Relaxed surfaces of Hf3Ni4As4 (Pm)

Miller indices refer to the conventional cell with roughly a = 6.4 Å, b = 3.8 Å, c = 7.2 Å, beta = 90.0°. A slab's termination, or an adsorbate's site, needn't be the most stable one. Unless it was free, the lattice is the bulk crystal's, which may come from another functional.

A (010) slab (12 As, 9 Hf and 12 Ni atoms), relaxed in RPBE with the first 17 atoms held:
33
Lattice="6.4643 0 0 -0.0197 7.3207 0 0 0 24.6015" pbc="T T F"
As 5.442 4.964 5.527
As 1.68 2.184 6.013
Ni 3.878 1.374 6.175
Ni 1.199 4.571 6.273
Hf 0.026 0.036 6.396
Hf 3.345 6.235 6.361
Hf 2.927 3.527 8.141
Ni 5.16 5.403 8.111
As 4.657 0.639 8.207
Ni 2.12 0.871 8.201
As 1.327 5.852 8.21
Hf 0.002 0.003 10.091
Ni 3.843 1.762 10.091
As 1.363 2.241 10.091
As 4.844 4.012 10.091
Ni 0.78 4.56 10.091
Hf 3.275 6.338 10.091
As 4.689 0.556 12.006
Ni 2.208 0.879 12.015
Hf 2.932 3.599 12.007
Ni 5.288 5.419 12.029
As 1.341 5.883 12.029
Ni 3.947 1.738 13.918
As 1.331 2.259 13.881
As 4.931 3.964 13.925
Hf 6.443 0.014 14.035
Ni 0.855 4.59 14.009
Hf 3.27 6.319 13.997
Ni 2.216 0.814 15.563
Hf 2.879 3.585 15.57
Ni 5.387 5.595 15.556
As 4.585 0.599 16.027
As 1.399 5.873 16.072

A (010) slab (12 As, 9 Hf and 12 Ni atoms), relaxed in RPBE with the first 16 atoms held:
33
Lattice="6.4643 0 0 -0.0197 7.3207 0 0 0 24.6015" pbc="T T F"
As 1.393 5.871 6.039
As 4.583 0.592 6.075
Ni 2.214 0.808 6.543
Hf 2.875 3.587 6.534
Ni 5.383 5.593 6.551
Hf 6.437 0.009 8.079
Ni 0.851 4.59 8.106
Hf 3.265 6.318 8.111
Ni 3.946 1.744 8.174
As 1.324 2.256 8.216
As 4.925 3.969 8.186
As 4.668 0.569 10.091
Ni 2.208 0.875 10.091
Hf 2.918 3.589 10.091
Ni 5.317 5.421 10.091
As 1.348 5.877 10.091
Ni 3.816 1.765 12.007
As 1.36 2.234 12.014
Ni 0.804 4.533 12.005
Hf 3.247 6.334 12.011
Hf 6.42 7.315 12.009
As 4.856 4.03 12.052
As 4.634 0.644 13.893
Ni 2.101 0.871 13.906
As 1.306 5.852 13.894
Hf 2.912 3.528 13.967
Ni 5.143 5.417 14.018
Hf 0.006 0.049 15.706
Hf 3.323 6.245 15.749
Ni 1.18 4.577 15.836
Ni 3.868 1.387 15.925
As 1.669 2.19 16.097
As 5.427 4.984 16.596

A (010) slab with Cl added as an adsorbate (12 As, 1 Cl, 9 Hf and 12 Ni atoms), relaxed in RPBE with the first 17 atoms held:
34
Lattice="6.4643 0 0 -0.0197 7.3207 0 0 0 24.6015" pbc="T T F"
As 5.442 4.964 5.527
As 1.68 2.184 6.013
Ni 3.878 1.374 6.175
Ni 1.199 4.571 6.273
Hf 0.026 0.036 6.396
Hf 3.345 6.235 6.361
Hf 2.927 3.527 8.141
Ni 5.16 5.403 8.111
As 4.657 0.639 8.207
Ni 2.12 0.871 8.201
As 1.327 5.852 8.21
Hf 0.002 0.003 10.091
Ni 3.843 1.762 10.091
As 1.363 2.241 10.091
As 4.844 4.012 10.091
Ni 0.78 4.56 10.091
Hf 3.275 6.338 10.091
As 4.7 0.576 12.012
Ni 2.209 0.879 12.036
Hf 2.928 3.586 12.03
Ni 5.294 5.44 11.988
As 1.346 5.874 12.024
As 4.966 3.984 13.863
Ni 3.982 1.751 13.95
As 1.412 2.239 13.97
Ni 0.888 4.559 13.998
Hf 3.3 6.311 13.953
Hf 6.438 7.287 14.045
Ni 2.263 0.769 15.594
Hf 3.056 3.638 15.72
Ni 5.39 5.513 15.659
As 4.597 0.516 16.01
As 1.417 5.854 16.021
Cl 4.509 4.114 17.599
